Relaxed crystal structures

MgB12 (Fm-3m), relaxed in r2SCAN:
{"group": "Fm-3m", "cell": {"a": 7.421}, "sites": [["Mg", "4a", 0, 0, 0], ["B", "48i", 0.5, 0.1687, 0.1687]]}

GeSi7 (I-43m), relaxed in r2SCAN:
{"group": "I-43m", "cell": {"a": 10.937}, "sites": [["Ge", "8c", 0.126, 0.126, 0.126], ["Si", "8c", 0.2523, 0.2523, 0.2523], ["Si", "12e", 0.2535, 0, 0], ["Si", "12d", 0.25, 0.5, 0], ["Si", "24g", 0.3751, 0.3751, 0.1242]]}
